Relaxed structures: NaAgCdGeSe4

A uniaxial stress strained NaAgCdGeSe4 along [100]. Positive strain is tensile. Indices refer to the conventional cell of the ordered crystal (I-4). The atoms and the rest of the lattice relaxed, so that the only stress is the imposed one.

NaAgCdGeSe4 (I-4), relaxed in HSE06:
{"group": "I-4", "cell": {"a": 6.426, "c": 10.751}, "sites": [["Ag", "2a", 0, 0, 0], ["Cd", "2b", 0, 0, 0.5], ["Ge", "2c", 0, 0.5, 0.25], ["Na", "2d", 0, 0.5, 0.75], ["Se", "8g", 0.215, 0.2836, 0.3727]]}

NaAgCdGeSe4 (I-4), -0.5% uniaxial strain along [100], relaxed in HSE06:
{"group": "C2", "cell": {"a": 9.067, "b": 10.791, "c": 6.394, "beta": 134.82}, "sites": [["Ag", "2a", 0, 0.0074, 0], ["Cd", "2a", 0, 0.5062, 0], ["Ge", "2b", 0, 0.7568, 0.5], ["Na", "2b", 0, 0.2562, 0.5], ["Se", "4c", 0.2148, 0.6342, 0.9315], ["Se", "4c", 0.2164, 0.8793, 0.5008]]}

NaAgCdGeSe4 (I-4), -0.5% uniaxial strain along [100], relaxed in PBEsol:
{"group": "C2", "cell": {"a": 9.017, "b": 10.548, "c": 6.359, "beta": 134.8}, "sites": [["Ag", "2a", 0, 0.0075, 0], ["Cd", "2a", 0, 0.506, 0], ["Ge", "2b", 0, 0.7569, 0.5], ["Na", "2b", 0, 0.2561, 0.5], ["Se", "4c", 0.2159, 0.8821, 0.4955], ["Se", "4c", 0.2194, 0.6314, 0.9356]]}

NaAgCdGeSe4 (I-4), -0.5% uniaxial strain along [100], relaxed in r2SCAN:
{"group": "C2", "cell": {"a": 9.095, "b": 10.606, "c": 6.416, "beta": 134.82}, "sites": [["Ag", "2a", 0, 0.0075, 0], ["Cd", "2a", 0, 0.506, 0], ["Ge", "2b", 0, 0.7568, 0.5], ["Na", "2b", 0, 0.2561, 0.5], ["Se", "4c", 0.2161, 0.8801, 0.4991], ["Se", "4c", 0.2162, 0.6335, 0.9326]]}

NaAgCdGeSe4 (I-4), +0.5% uniaxial strain along [100], relaxed in HSE06:
{"group": "C2", "cell": {"a": 9.104, "b": 10.715, "c": 6.42, "beta": 134.82}, "sites": [["Ag", "2a", 0, 0.0059, 0], ["Cd", "2a", 0, 0.5073, 0], ["Ge", "2b", 0, 0.2566, 0.5], ["Na", "2b", 0, 0.7572, 0.5], ["Se", "4c", 0.2143, 0.3795, 0.9308], ["Se", "4c", 0.216, 0.1338, 0.5009]]}

NaAgCdGeSe4 (I-4), +0.5% uniaxial strain along [100], relaxed in PBEsol:
{"group": "C2", "cell": {"a": 9.053, "b": 10.468, "c": 6.384, "beta": 134.81}, "sites": [["Ag", "2a", 0, 0.0059, 0], ["Cd", "2a", 0, 0.5074, 0], ["Ge", "2b", 0, 0.2565, 0.5], ["Na", "2b", 0, 0.7573, 0.5], ["Se", "4c", 0.2156, 0.1309, 0.4956], ["Se", "4c", 0.219, 0.3823, 0.9349]]}

NaAgCdGeSe4 (I-4), +0.5% uniaxial strain along [100], relaxed in r2SCAN:
{"group": "C2", "cell": {"a": 9.136, "b": 10.518, "c": 6.445, "beta": 134.82}, "sites": [["Ag", "2a", 0, 0.0059, 0], ["Cd", "2a", 0, 0.5074, 0], ["Ge", "2b", 0, 0.2566, 0.5], ["Na", "2b", 0, 0.7573, 0.5], ["Se", "4c", 0.2157, 0.3803, 0.9318], ["Se", "4c", 0.2158, 0.1329, 0.4992]]}

NaAgCdGeSe4 (I-4), +1% uniaxial strain along [100], relaxed in HSE06:
{"group": "C2", "cell": {"a": 9.121, "b": 10.675, "c": 6.416, "beta": 134.64}, "sites": [["Ag", "2a", 0, 0.0053, 0], ["Cd", "2a", 0, 0.5078, 0], ["Ge", "2b", 0, 0.2565, 0.5], ["Na", "2b", 0, 0.7577, 0.5], ["Se", "4c", 0.2137, 0.3796, 0.9301], ["Se", "4c", 0.2157, 0.1336, 0.5004]]}

NaAgCdGeSe4 (I-4), +1% uniaxial strain along [100], relaxed in PBEsol:
{"group": "C2", "cell": {"a": 9.068, "b": 10.428, "c": 6.378, "beta": 134.62}, "sites": [["Ag", "2a", 0, 0.0049, 0], ["Cd", "2a", 0, 0.5082, 0], ["Ge", "2b", 0, 0.2564, 0.5], ["Na", "2b", 0, 0.758, 0.5], ["Se", "4c", 0.2152, 0.1307, 0.4949], ["Se", "4c", 0.2183, 0.3824, 0.9343]]}

NaAgCdGeSe4 (I-4), +1% uniaxial strain along [100], relaxed in r2SCAN:
{"group": "C2", "cell": {"a": 9.154, "b": 10.472, "c": 6.442, "beta": 134.65}, "sites": [["Ag", "2a", 0, 0.0051, 0], ["Cd", "2a", 0, 0.508, 0], ["Ge", "2b", 0, 0.2564, 0.5], ["Na", "2b", 0, 0.7579, 0.5], ["Se", "4c", 0.215, 0.3804, 0.9312], ["Se", "4c", 0.2154, 0.1327, 0.4987]]}

NaAgCdGeSe4 (I-4), +1% uniaxial strain along [100], other dimensions held, relaxed in HSE06:
{"group": "C2", "cell": {"a": 9.133, "b": 10.752, "c": 6.426, "beta": 134.71}, "sites": [["Ag", "2a", 0, 0.9944, 0], ["Cd", "2a", 0, 0.4925, 0], ["Ge", "2b", 0, 0.7435, 0.5], ["Na", "2b", 0, 0.2427, 0.5], ["Se", "4c", 0.2134, 0.6204, 0.4972], ["Se", "4c", 0.2155, 0.8663, 0.9301]]}

NaAgCdGeSe4 (I-4), +1% uniaxial strain along [100], other dimensions held, relaxed in PBEsol:
{"group": "C2", "cell": {"a": 9.084, "b": 10.508, "c": 6.391, "beta": 134.71}, "sites": [["Ag", "2a", 0, 0.9945, 0], ["Cd", "2a", 0, 0.4924, 0], ["Ge", "2b", 0, 0.7435, 0.5], ["Na", "2b", 0, 0.2426, 0.5], ["Se", "4c", 0.2149, 0.8693, 0.9343], ["Se", "4c", 0.2181, 0.6174, 0.5027]]}

NaAgCdGeSe4 (I-4), +1% uniaxial strain along [100], other dimensions held, relaxed in r2SCAN:
{"group": "C2", "cell": {"a": 9.165, "b": 10.562, "c": 6.448, "beta": 134.71}, "sites": [["Ag", "2a", 0, 0.9947, 0], ["Cd", "2a", 0, 0.4923, 0], ["Ge", "2b", 0, 0.7435, 0.5], ["Na", "2b", 0, 0.2426, 0.5], ["Se", "4c", 0.2147, 0.6195, 0.4988], ["Se", "4c", 0.2151, 0.8672, 0.9313]]}
